Relaxed structures from a DFT study of these cases:
- a 2-atom In cluster on Ta(110)
- a single In adatom on Ta(110)
- a 3-atom In cluster on Ta(110)
- a 4-atom In cluster on Ta(110)
- a 5-atom In cluster on Ta(110)
- a 6-atom In cluster on Ta(110)

They can include metastable forms and reference structures, such as a clean host or a free molecule. Learned potentials proposed many of the starting structures, and made any amorphous part.

A slab (InTa96), relaxed in r2SCAN+rVV10 with the first 48 atoms held:
97
Lattice="11.4114 -8.0691 0 7.6076 10.7588 0 0 0 25.5" pbc="T T F"
Ta 7.608 -5.379 2
Ta 10.46 -5.379 2
Ta 3.804 -2.69 2
Ta 6.657 -2.69 2
Ta 9.51 -2.69 2
Ta 12.362 -2.69 2
Ta 0 0 2
Ta 2.853 0 2
Ta 5.706 0 2
Ta 8.559 0 2
Ta 11.411 0 2
Ta 14.264 0 2
Ta 1.902 2.69 2
Ta 4.755 2.69 2
Ta 7.608 2.69 2
Ta 10.46 2.69 2
Ta 13.313 2.69 2
Ta 16.166 2.69 2
Ta 3.804 5.379 2
Ta 6.657 5.379 2
Ta 9.51 5.379 2
Ta 12.362 5.379 2
Ta 5.706 8.069 2
Ta 8.559 8.069 2
Ta 9.51 -6.724 4.329
Ta 5.706 -4.035 4.329
Ta 8.559 -4.035 4.329
Ta 11.411 -4.035 4.329
Ta 1.902 -1.345 4.329
Ta 4.755 -1.345 4.329
Ta 7.608 -1.345 4.329
Ta 10.46 -1.345 4.329
Ta 13.313 -1.345 4.329
Ta 0.951 1.345 4.329
Ta 3.804 1.345 4.329
Ta 6.657 1.345 4.329
Ta 9.51 1.345 4.329
Ta 12.362 1.345 4.329
Ta 15.215 1.345 4.329
Ta 2.853 4.035 4.329
Ta 5.706 4.035 4.329
Ta 8.559 4.035 4.329
Ta 11.411 4.035 4.329
Ta 14.264 4.035 4.329
Ta 4.755 6.724 4.329
Ta 7.608 6.724 4.329
Ta 10.46 6.724 4.329
Ta 6.657 9.414 4.329
Ta 7.609 -5.379 6.643
Ta 9.509 -2.692 6.643
Ta 12.363 -2.694 6.645
Ta 8.554 -0.001 6.645
Ta 11.41 -0.002 6.642
Ta 14.267 -0.002 6.635
Ta 4.765 2.703 6.623
Ta 7.608 2.689 6.637
Ta 10.458 2.692 6.635
Ta 13.315 2.692 6.642
Ta 16.17 2.691 6.645
Ta 3.804 5.379 6.638
Ta 6.657 5.38 6.632
Ta 9.51 5.379 6.638
Ta 12.362 5.384 6.646
Ta 5.706 8.069 6.638
Ta 8.55 8.056 6.623
Ta 11.405 -8.064 6.658
Ta 10.462 -5.381 6.651
Ta 13.307 -5.375 6.657
Ta 3.812 -2.693 6.658
Ta 6.656 -2.689 6.654
Ta 2.852 0.001 6.668
Ta 5.712 -0.007 6.658
Ta 8.557 -4.033 8.876
Ta 11.394 -4.02 8.887
Ta 14.247 -4.022 8.903
Ta 7.629 -1.354 8.889
Ta 13.33 -1.352 8.87
Ta 4.756 -1.345 8.928
Ta 10.468 -1.335 8.866
Ta 0.955 1.343 8.927
Ta 6.675 1.331 8.899
Ta 12.364 1.344 8.869
Ta 15.228 1.332 8.87
Ta 3.845 1.411 8.86
Ta 9.499 1.362 8.87
Ta 18.05 1.358 8.902
Ta 5.713 4.043 8.872
Ta 8.556 4.036 8.873
Ta 11.392 4.039 8.87
Ta 14.258 4.025 8.866
Ta 17.098 4.046 8.887
Ta 4.759 6.721 8.874
Ta 7.602 6.716 8.872
Ta 10.481 6.713 8.899
Ta 13.329 6.708 8.89
Ta 9.46 9.353 8.859
In 2.835 0.011 11.114

A slab (InTa96), relaxed in r2SCAN+rVV10 with the first 48 atoms held:
97
Lattice="11.4114 -8.0691 0 7.6076 10.7588 0 0 0 25.5" pbc="T T F"
Ta 7.608 -5.379 2
Ta 10.46 -5.379 2
Ta 3.804 -2.69 2
Ta 6.657 -2.69 2
Ta 9.51 -2.69 2
Ta 12.362 -2.69 2
Ta 0 0 2
Ta 2.853 0 2
Ta 5.706 0 2
Ta 8.559 0 2
Ta 11.411 0 2
Ta 14.264 0 2
Ta 1.902 2.69 2
Ta 4.755 2.69 2
Ta 7.608 2.69 2
Ta 10.46 2.69 2
Ta 13.313 2.69 2
Ta 16.166 2.69 2
Ta 3.804 5.379 2
Ta 6.657 5.379 2
Ta 9.51 5.379 2
Ta 12.362 5.379 2
Ta 5.706 8.069 2
Ta 8.559 8.069 2
Ta 9.51 -6.724 4.329
Ta 5.706 -4.035 4.329
Ta 8.559 -4.035 4.329
Ta 11.411 -4.035 4.329
Ta 1.902 -1.345 4.329
Ta 4.755 -1.345 4.329
Ta 7.608 -1.345 4.329
Ta 10.46 -1.345 4.329
Ta 13.313 -1.345 4.329
Ta 0.951 1.345 4.329
Ta 3.804 1.345 4.329
Ta 6.657 1.345 4.329
Ta 9.51 1.345 4.329
Ta 12.362 1.345 4.329
Ta 15.215 1.345 4.329
Ta 2.853 4.035 4.329
Ta 5.706 4.035 4.329
Ta 8.559 4.035 4.329
Ta 11.411 4.035 4.329
Ta 14.264 4.035 4.329
Ta 4.755 6.724 4.329
Ta 7.608 6.724 4.329
Ta 10.46 6.724 4.329
Ta 6.657 9.414 4.329
Ta 7.61 -5.379 6.644
Ta 9.51 -2.692 6.644
Ta 12.364 -2.693 6.647
Ta 8.555 -0.001 6.646
Ta 11.41 -0.002 6.644
Ta 14.266 -0.001 6.636
Ta 4.766 2.703 6.624
Ta 7.608 2.69 6.642
Ta 10.458 2.692 6.638
Ta 13.314 2.692 6.644
Ta 16.17 2.689 6.647
Ta 3.803 5.379 6.639
Ta 6.657 5.38 6.632
Ta 9.509 5.379 6.642
Ta 12.362 5.383 6.646
Ta 5.705 8.07 6.639
Ta 8.55 8.055 6.625
Ta 11.406 -8.063 6.658
Ta 10.463 -5.382 6.657
Ta 13.306 -5.376 6.658
Ta 3.81 -2.695 6.658
Ta 6.658 -2.69 6.652
Ta 2.851 0.002 6.669
Ta 5.713 -0.005 6.659
Ta 12.361 -6.724 8.931
Ta 8.562 -4.037 8.879
Ta 11.399 -4.019 8.894
Ta 14.244 -4.02 8.899
Ta 7.63 -1.358 8.886
Ta 4.754 -1.344 8.921
Ta 10.465 -1.338 8.868
Ta 13.332 -1.346 8.873
Ta 6.675 1.334 8.908
Ta 12.359 1.347 8.872
Ta 15.222 1.328 8.873
Ta 3.851 1.411 8.861
Ta 9.5 1.357 8.874
Ta 18.047 1.359 8.899
Ta 5.709 4.039 8.877
Ta 8.552 4.039 8.875
Ta 11.397 4.04 8.874
Ta 14.259 4.029 8.869
Ta 17.098 4.041 8.894
Ta 4.758 6.722 8.871
Ta 7.605 6.72 8.876
Ta 10.477 6.712 8.908
Ta 13.334 6.708 8.886
Ta 9.463 9.347 8.861
In 2.884 -0.023 11.102

A slab (InTa96), relaxed in RPBE with the first 48 atoms held:
97
Lattice="11.5673 -8.1793 0 7.7115 10.9058 0 0 0 25.8483" pbc="T T F"
Ta 7.712 -5.453 2.027
Ta 10.603 -5.452 2.027
Ta 3.856 -2.727 2.027
Ta 6.748 -2.727 2.027
Ta 9.64 -2.727 2.027
Ta 12.531 -2.727 2.027
Ta 0 0 2.027
Ta 2.892 0 2.027
Ta 5.784 0 2.027
Ta 8.676 0 2.027
Ta 11.567 0 2.027
Ta 14.459 0 2.027
Ta 1.928 2.727 2.027
Ta 4.82 2.727 2.027
Ta 7.712 2.727 2.027
Ta 10.603 2.727 2.027
Ta 13.495 2.727 2.027
Ta 16.387 2.727 2.027
Ta 3.856 5.452 2.027
Ta 6.748 5.452 2.027
Ta 9.64 5.452 2.027
Ta 12.531 5.452 2.027
Ta 5.784 8.179 2.027
Ta 8.676 8.179 2.027
Ta 9.64 -6.816 4.388
Ta 5.784 -4.09 4.388
Ta 8.676 -4.09 4.388
Ta 11.567 -4.09 4.388
Ta 1.928 -1.363 4.388
Ta 4.82 -1.363 4.388
Ta 7.712 -1.363 4.388
Ta 10.603 -1.363 4.388
Ta 13.495 -1.363 4.388
Ta 0.964 1.363 4.388
Ta 3.856 1.363 4.388
Ta 6.748 1.363 4.388
Ta 9.64 1.363 4.388
Ta 12.531 1.363 4.388
Ta 15.423 1.363 4.388
Ta 2.892 4.09 4.388
Ta 5.784 4.09 4.388
Ta 8.676 4.09 4.388
Ta 11.567 4.09 4.388
Ta 14.459 4.09 4.388
Ta 4.82 6.816 4.388
Ta 7.712 6.816 4.388
Ta 10.603 6.816 4.388
Ta 6.748 9.542 4.388
Ta 11.562 -8.171 6.748
Ta 7.712 -5.452 6.736
Ta 10.604 -5.454 6.744
Ta 13.486 -5.451 6.748
Ta 3.865 -2.729 6.747
Ta 6.746 -2.725 6.743
Ta 9.639 -2.727 6.736
Ta 12.532 -2.73 6.739
Ta 5.789 -0.008 6.747
Ta 8.672 0.001 6.739
Ta 11.567 -0.001 6.736
Ta 14.462 -0.002 6.731
Ta 4.824 2.733 6.728
Ta 7.709 2.725 6.732
Ta 10.6 2.729 6.731
Ta 13.496 2.727 6.736
Ta 16.39 2.727 6.739
Ta 3.855 5.45 6.732
Ta 6.748 5.453 6.725
Ta 9.641 5.456 6.733
Ta 12.53 5.456 6.739
Ta 5.786 8.181 6.732
Ta 8.671 8.173 6.728
Ta 2.892 0 6.752
Ta 8.675 -4.09 8.988
Ta 11.556 -4.076 8.996
Ta 14.446 -4.086 9.007
Ta 4.813 -1.359 9.03
Ta 7.726 -1.369 8.995
Ta 10.608 -1.357 8.982
Ta 13.51 -1.366 8.986
Ta 0.97 1.359 9.032
Ta 3.868 1.379 8.985
Ta 6.756 1.352 9.007
Ta 9.632 1.376 8.986
Ta 12.531 1.363 8.987
Ta 15.431 1.351 8.986
Ta 18.307 1.375 9.007
Ta 5.786 4.094 8.981
Ta 8.672 4.092 8.982
Ta 11.553 4.093 8.986
Ta 14.455 4.084 8.982
Ta 17.335 4.096 8.996
Ta 4.824 6.813 8.982
Ta 7.709 6.813 8.981
Ta 10.617 6.812 9.006
Ta 13.506 6.804 8.995
Ta 9.628 9.526 8.985
In 2.868 0.018 11.422

A slab (InTa96), relaxed in PBEsol with the first 48 atoms held:
97
Lattice="11.3674 -8.038 0 7.5783 10.7173 0 0 0 25.4016" pbc="T T F"
Ta 7.579 -5.358 1.992
Ta 10.42 -5.358 1.992
Ta 3.789 -2.68 1.992
Ta 6.631 -2.68 1.992
Ta 9.473 -2.68 1.992
Ta 12.314 -2.68 1.992
Ta 0 0 1.992
Ta 2.842 0 1.992
Ta 5.684 0 1.992
Ta 8.526 0 1.992
Ta 11.367 0 1.992
Ta 14.209 0 1.992
Ta 1.895 2.68 1.992
Ta 4.737 2.68 1.992
Ta 7.579 2.68 1.992
Ta 10.42 2.68 1.992
Ta 13.262 2.68 1.992
Ta 16.104 2.68 1.992
Ta 3.789 5.358 1.992
Ta 6.631 5.358 1.992
Ta 9.473 5.358 1.992
Ta 12.314 5.358 1.992
Ta 5.684 8.038 1.992
Ta 8.526 8.038 1.992
Ta 9.473 -6.698 4.312
Ta 5.684 -4.019 4.312
Ta 8.526 -4.019 4.312
Ta 11.367 -4.019 4.312
Ta 1.895 -1.34 4.312
Ta 4.737 -1.34 4.312
Ta 7.579 -1.34 4.312
Ta 10.42 -1.34 4.312
Ta 13.262 -1.34 4.312
Ta 0.947 1.34 4.312
Ta 3.789 1.34 4.312
Ta 6.631 1.34 4.312
Ta 9.473 1.34 4.312
Ta 12.314 1.34 4.312
Ta 15.156 1.34 4.312
Ta 2.842 4.019 4.312
Ta 5.684 4.019 4.312
Ta 8.526 4.019 4.312
Ta 11.367 4.019 4.312
Ta 14.209 4.019 4.312
Ta 4.737 6.698 4.312
Ta 7.579 6.698 4.312
Ta 10.42 6.698 4.312
Ta 6.631 9.378 4.312
Ta 11.362 -8.029 6.631
Ta 7.58 -5.356 6.618
Ta 10.422 -5.361 6.628
Ta 13.252 -5.357 6.632
Ta 3.8 -2.681 6.631
Ta 6.629 -2.678 6.628
Ta 9.471 -2.682 6.618
Ta 12.315 -2.684 6.621
Ta 2.842 0 6.643
Ta 5.689 -0.009 6.631
Ta 8.522 -0.001 6.621
Ta 11.366 -0.002 6.618
Ta 14.21 0 6.61
Ta 4.743 2.69 6.6
Ta 7.577 2.676 6.612
Ta 10.419 2.68 6.61
Ta 13.263 2.681 6.618
Ta 16.108 2.68 6.621
Ta 3.787 5.358 6.612
Ta 6.631 5.359 6.605
Ta 9.476 5.36 6.613
Ta 12.314 5.362 6.621
Ta 5.684 8.04 6.612
Ta 8.518 8.028 6.601
Ta 8.529 -4.021 8.839
Ta 10.423 -1.338 8.832
Ta 13.271 -1.337 8.835
Ta 9.469 1.348 8.835
Ta 12.313 1.34 8.839
Ta 15.157 1.33 8.835
Ta 3.83 1.399 8.827
Ta 5.685 4.022 8.836
Ta 8.522 4.021 8.824
Ta 11.358 4.02 8.835
Ta 14.209 4.016 8.832
Ta 4.741 6.695 8.826
Ta 7.576 6.696 8.836
Ta 9.431 9.32 8.827
Ta 5.698 -4.03 8.852
Ta 11.356 -4.008 8.852
Ta 14.193 -4.002 8.852
Ta 7.593 -1.35 8.853
Ta 4.738 -1.341 8.891
Ta 0.951 1.336 8.891
Ta 6.65 1.328 8.857
Ta 17.977 1.349 8.852
Ta 17.036 4.026 8.852
Ta 10.437 6.684 8.856
In 2.913 -0.05 11.088

A slab (In2Ta96), relaxed in r2SCAN+rVV10 with the first 48 atoms held:
98
Lattice="11.4114 -8.0691 0 7.6076 10.7588 0 0 0 25.5" pbc="T T F"
Ta 7.608 -5.379 2
Ta 10.46 -5.379 2
Ta 3.804 -2.69 2
Ta 6.657 -2.69 2
Ta 9.51 -2.69 2
Ta 12.362 -2.69 2
Ta 0 0 2
Ta 2.853 0 2
Ta 5.706 0 2
Ta 8.559 0 2
Ta 11.411 0 2
Ta 14.264 0 2
Ta 1.902 2.69 2
Ta 4.755 2.69 2
Ta 7.608 2.69 2
Ta 10.46 2.69 2
Ta 13.313 2.69 2
Ta 16.166 2.69 2
Ta 3.804 5.379 2
Ta 6.657 5.379 2
Ta 9.51 5.379 2
Ta 12.362 5.379 2
Ta 5.706 8.069 2
Ta 8.559 8.069 2
Ta 9.51 -6.724 4.329
Ta 5.706 -4.035 4.329
Ta 8.559 -4.035 4.329
Ta 11.411 -4.035 4.329
Ta 1.902 -1.345 4.329
Ta 4.755 -1.345 4.329
Ta 7.608 -1.345 4.329
Ta 10.46 -1.345 4.329
Ta 13.313 -1.345 4.329
Ta 0.951 1.345 4.329
Ta 3.804 1.345 4.329
Ta 6.657 1.345 4.329
Ta 9.51 1.345 4.329
Ta 12.362 1.345 4.329
Ta 15.215 1.345 4.329
Ta 2.853 4.035 4.329
Ta 5.706 4.035 4.329
Ta 8.559 4.035 4.329
Ta 11.411 4.035 4.329
Ta 14.264 4.035 4.329
Ta 4.755 6.724 4.329
Ta 7.608 6.724 4.329
Ta 10.46 6.724 4.329
Ta 6.657 9.414 4.329
Ta 11.414 -0.006 6.647
Ta 14.266 -0.002 6.637
Ta 17.11 0.002 6.633
Ta 4.759 2.697 6.641
Ta 7.625 2.7 6.624
Ta 10.467 2.688 6.633
Ta 13.312 2.692 6.637
Ta 16.163 2.696 6.647
Ta 3.804 5.378 6.639
Ta 6.654 5.38 6.63
Ta 9.512 5.379 6.63
Ta 12.363 5.382 6.639
Ta 8.541 8.059 6.624
Ta 11.408 8.062 6.64
Ta 11.4 -8.06 6.656
Ta 7.609 -5.371 6.65
Ta 10.459 -5.378 6.657
Ta 13.305 -5.38 6.67
Ta 6.665 -2.689 6.67
Ta 9.511 -2.691 6.657
Ta 12.361 -2.698 6.65
Ta 2.844 0.009 6.666
Ta 5.715 -0.008 6.666
Ta 8.57 -0.009 6.656
Ta 8.568 -4.031 8.893
Ta 11.401 -4.037 8.893
Ta 14.244 -4.007 8.91
Ta 4.715 -1.411 8.886
Ta 7.593 -1.32 8.949
Ta 10.485 -1.348 8.888
Ta 13.335 -1.345 8.871
Ta 0.965 1.32 8.949
Ta 9.544 1.348 8.897
Ta 12.361 1.345 8.876
Ta 15.216 1.345 8.877
Ta 18.034 1.341 8.898
Ta 3.844 1.412 8.888
Ta 6.734 1.383 8.856
Ta 5.701 4.04 8.88
Ta 8.581 4.041 8.87
Ta 11.401 4.041 8.873
Ta 14.243 4.035 8.871
Ta 17.093 4.038 8.888
Ta 4.766 6.718 8.873
Ta 7.586 6.718 8.87
Ta 10.465 6.719 8.881
Ta 13.334 6.697 8.91
Ta 9.434 9.376 8.856
In 2.777 0.002 11.191
In 5.77 0.005 11.191

A slab (In2Ta96), relaxed in r2SCAN+rVV10 with the first 48 atoms held:
98
Lattice="11.4114 -8.0691 0 7.6076 10.7588 0 0 0 25.5" pbc="T T F"
Ta 7.608 -5.379 2
Ta 10.46 -5.379 2
Ta 3.804 -2.69 2
Ta 6.657 -2.69 2
Ta 9.51 -2.69 2
Ta 12.362 -2.69 2
Ta 0 0 2
Ta 2.853 0 2
Ta 5.706 0 2
Ta 8.559 0 2
Ta 11.411 0 2
Ta 14.264 0 2
Ta 1.902 2.69 2
Ta 4.755 2.69 2
Ta 7.608 2.69 2
Ta 10.46 2.69 2
Ta 13.313 2.69 2
Ta 16.166 2.69 2
Ta 3.804 5.379 2
Ta 6.657 5.379 2
Ta 9.51 5.379 2
Ta 12.362 5.379 2
Ta 5.706 8.069 2
Ta 8.559 8.069 2
Ta 9.51 -6.724 4.329
Ta 5.706 -4.035 4.329
Ta 8.559 -4.035 4.329
Ta 11.411 -4.035 4.329
Ta 1.902 -1.345 4.329
Ta 4.755 -1.345 4.329
Ta 7.608 -1.345 4.329
Ta 10.46 -1.345 4.329
Ta 13.313 -1.345 4.329
Ta 0.951 1.345 4.329
Ta 3.804 1.345 4.329
Ta 6.657 1.345 4.329
Ta 9.51 1.345 4.329
Ta 12.362 1.345 4.329
Ta 15.215 1.345 4.329
Ta 2.853 4.035 4.329
Ta 5.706 4.035 4.329
Ta 8.559 4.035 4.329
Ta 11.411 4.035 4.329
Ta 14.264 4.035 4.329
Ta 4.755 6.724 4.329
Ta 7.608 6.724 4.329
Ta 10.46 6.724 4.329
Ta 6.657 9.414 4.329
Ta 10.463 -5.38 6.649
Ta 6.668 -2.672 6.629
Ta 12.36 -2.685 6.642
Ta 0 0 6.648
Ta 2.852 0.002 6.649
Ta 8.56 0.002 6.642
Ta 11.409 0.002 6.638
Ta 14.259 0.001 6.642
Ta 1.903 2.691 6.64
Ta 4.76 2.688 6.642
Ta 7.611 2.688 6.638
Ta 10.459 2.687 6.642
Ta 16.167 2.687 6.649
Ta 3.804 5.379 6.638
Ta 6.66 5.375 6.642
Ta 12.35 5.363 6.63
Ta 5.705 8.068 6.64
Ta 8.556 8.069 6.649
Ta 7.625 -5.392 6.65
Ta 3.786 -2.677 6.65
Ta 9.518 -2.694 6.651
Ta 5.699 0.007 6.651
Ta 13.32 2.683 6.651
Ta 9.501 5.383 6.651
Ta 5.702 -4.032 8.765
Ta 9.537 -6.744 8.887
Ta 8.594 -4.055 8.902
Ta 11.435 -4.031 8.887
Ta 1.875 -1.325 8.886
Ta 4.727 -1.317 8.903
Ta 7.608 -1.343 8.909
Ta 10.462 -1.343 8.892
Ta 13.29 -1.328 8.874
Ta 6.66 1.347 8.892
Ta 9.51 1.345 8.876
Ta 12.361 1.343 8.892
Ta 15.22 1.321 8.887
Ta 0.96 1.357 8.872
Ta 3.799 1.368 8.887
Ta 2.86 4.044 8.867
Ta 5.729 4.019 8.874
Ta 8.558 4.031 8.893
Ta 11.41 4.034 8.909
Ta 14.295 4.007 8.902
Ta 4.749 6.714 8.867
Ta 7.585 6.721 8.887
Ta 10.426 6.742 8.903
Ta 6.649 9.401 8.872
In 6.593 -2.794 11.22
In 12.445 5.472 11.22

A slab (In2Ta96), relaxed in RPBE with the first 48 atoms held:
98
Lattice="11.5673 -8.1793 0 7.7115 10.9058 0 0 0 25.8483" pbc="T T F"
Ta 7.712 -5.453 2.027
Ta 10.603 -5.452 2.027
Ta 3.856 -2.727 2.027
Ta 6.748 -2.727 2.027
Ta 9.64 -2.727 2.027
Ta 12.531 -2.727 2.027
Ta 0 0 2.027
Ta 2.892 0 2.027
Ta 5.784 0 2.027
Ta 8.676 0 2.027
Ta 11.567 0 2.027
Ta 14.459 0 2.027
Ta 1.928 2.727 2.027
Ta 4.82 2.727 2.027
Ta 7.712 2.727 2.027
Ta 10.603 2.727 2.027
Ta 13.495 2.727 2.027
Ta 16.387 2.727 2.027
Ta 3.856 5.452 2.027
Ta 6.748 5.452 2.027
Ta 9.64 5.452 2.027
Ta 12.531 5.452 2.027
Ta 5.784 8.179 2.027
Ta 8.676 8.179 2.027
Ta 9.64 -6.816 4.388
Ta 5.784 -4.09 4.388
Ta 8.676 -4.09 4.388
Ta 11.567 -4.09 4.388
Ta 1.928 -1.363 4.388
Ta 4.82 -1.363 4.388
Ta 7.712 -1.363 4.388
Ta 10.603 -1.363 4.388
Ta 13.495 -1.363 4.388
Ta 0.964 1.363 4.388
Ta 3.856 1.363 4.388
Ta 6.748 1.363 4.388
Ta 9.64 1.363 4.388
Ta 12.531 1.363 4.388
Ta 15.423 1.363 4.388
Ta 2.892 4.09 4.388
Ta 5.784 4.09 4.388
Ta 8.676 4.09 4.388
Ta 11.567 4.09 4.388
Ta 14.459 4.09 4.388
Ta 4.82 6.816 4.388
Ta 7.712 6.816 4.388
Ta 10.603 6.816 4.388
Ta 6.748 9.542 4.388
Ta 11.557 -8.171 6.746
Ta 10.602 -5.452 6.747
Ta 7.713 -5.449 6.741
Ta 9.642 -2.728 6.747
Ta 12.53 -2.731 6.741
Ta 2.88 0.007 6.747
Ta 5.796 -0.006 6.747
Ta 8.687 -0.008 6.746
Ta 11.569 -0.003 6.738
Ta 14.461 -0.002 6.731
Ta 17.347 0 6.726
Ta 4.818 2.73 6.735
Ta 7.721 2.729 6.728
Ta 10.607 2.726 6.727
Ta 13.493 2.728 6.73
Ta 16.385 2.729 6.738
Ta 3.854 5.451 6.731
Ta 6.746 5.453 6.726
Ta 9.641 5.453 6.727
Ta 12.533 5.455 6.732
Ta 8.666 8.176 6.727
Ta 11.569 8.175 6.734
Ta 13.484 -5.452 6.755
Ta 6.759 -2.728 6.755
Ta 8.683 -4.095 9.001
Ta 11.562 -4.087 9.001
Ta 14.443 -4.073 9.013
Ta 4.815 -1.387 8.984
Ta 10.62 -1.359 8.996
Ta 13.511 -1.363 8.984
Ta 7.71 -1.35 9.047
Ta 0.967 1.347 9.05
Ta 3.858 1.386 8.987
Ta 6.785 1.364 8.984
Ta 9.658 1.369 9.003
Ta 12.529 1.366 8.987
Ta 15.426 1.36 8.987
Ta 18.297 1.358 9.001
Ta 5.773 4.088 8.983
Ta 8.687 4.092 8.979
Ta 11.56 4.097 8.984
Ta 14.444 4.088 8.984
Ta 17.335 4.084 8.997
Ta 4.827 6.809 8.983
Ta 7.701 6.815 8.979
Ta 10.614 6.818 8.985
Ta 13.513 6.799 9.014
Ta 9.601 9.542 8.982
In 5.942 -0.142 11.488
In 2.771 0.104 11.487

A slab (In2Ta96), relaxed in PBEsol with the first 48 atoms held:
98
Lattice="11.3674 -8.038 0 7.5783 10.7173 0 0 0 25.4016" pbc="T T F"
Ta 7.579 -5.358 1.992
Ta 10.42 -5.358 1.992
Ta 3.789 -2.68 1.992
Ta 6.631 -2.68 1.992
Ta 9.473 -2.68 1.992
Ta 12.314 -2.68 1.992
Ta 0 0 1.992
Ta 2.842 0 1.992
Ta 5.684 0 1.992
Ta 8.526 0 1.992
Ta 11.367 0 1.992
Ta 14.209 0 1.992
Ta 1.895 2.68 1.992
Ta 4.737 2.68 1.992
Ta 7.579 2.68 1.992
Ta 10.42 2.68 1.992
Ta 13.262 2.68 1.992
Ta 16.104 2.68 1.992
Ta 3.789 5.358 1.992
Ta 6.631 5.358 1.992
Ta 9.473 5.358 1.992
Ta 12.314 5.358 1.992
Ta 5.684 8.038 1.992
Ta 8.526 8.038 1.992
Ta 9.473 -6.698 4.312
Ta 5.684 -4.019 4.312
Ta 8.526 -4.019 4.312
Ta 11.367 -4.019 4.312
Ta 1.895 -1.34 4.312
Ta 4.737 -1.34 4.312
Ta 7.579 -1.34 4.312
Ta 10.42 -1.34 4.312
Ta 13.262 -1.34 4.312
Ta 0.947 1.34 4.312
Ta 3.789 1.34 4.312
Ta 6.631 1.34 4.312
Ta 9.473 1.34 4.312
Ta 12.314 1.34 4.312
Ta 15.156 1.34 4.312
Ta 2.842 4.019 4.312
Ta 5.684 4.019 4.312
Ta 8.526 4.019 4.312
Ta 11.367 4.019 4.312
Ta 14.209 4.019 4.312
Ta 4.737 6.698 4.312
Ta 7.579 6.698 4.312
Ta 10.42 6.698 4.312
Ta 6.631 9.378 4.312
Ta 11.357 -8.027 6.628
Ta 7.58 -5.351 6.623
Ta 10.42 -5.358 6.63
Ta 13.253 -5.361 6.641
Ta 6.641 -2.677 6.641
Ta 9.473 -2.68 6.63
Ta 12.313 -2.687 6.623
Ta 2.834 0.009 6.639
Ta 5.692 -0.009 6.639
Ta 8.536 -0.011 6.628
Ta 11.369 -0.006 6.62
Ta 14.21 -0.002 6.611
Ta 17.045 0.003 6.606
Ta 4.738 2.684 6.614
Ta 7.592 2.686 6.598
Ta 10.426 2.676 6.606
Ta 13.261 2.682 6.611
Ta 16.102 2.685 6.62
Ta 3.788 5.356 6.612
Ta 6.629 5.359 6.602
Ta 9.475 5.359 6.603
Ta 12.316 5.361 6.612
Ta 8.512 8.031 6.598
Ta 11.366 8.034 6.614
Ta 10.436 -1.343 8.849
Ta 13.278 -1.34 8.833
Ta 12.314 1.339 8.837
Ta 15.157 1.341 8.837
Ta 6.694 1.375 8.824
Ta 5.678 4.024 8.835
Ta 8.546 4.024 8.828
Ta 11.359 4.024 8.832
Ta 14.194 4.02 8.833
Ta 17.035 4.022 8.849
Ta 4.745 6.693 8.832
Ta 7.558 6.694 8.828
Ta 10.426 6.694 8.836
Ta 9.41 9.342 8.823
Ta 8.534 -4.015 8.854
Ta 11.359 -4.023 8.854
Ta 14.188 -3.993 8.865
Ta 4.703 -1.4 8.851
Ta 7.565 -1.317 8.908
Ta 0.96 1.317 8.908
Ta 9.502 1.342 8.853
Ta 17.97 1.338 8.853
Ta 3.824 1.402 8.851
Ta 13.283 6.673 8.865
In 2.772 0 11.178
In 5.753 0.005 11.178
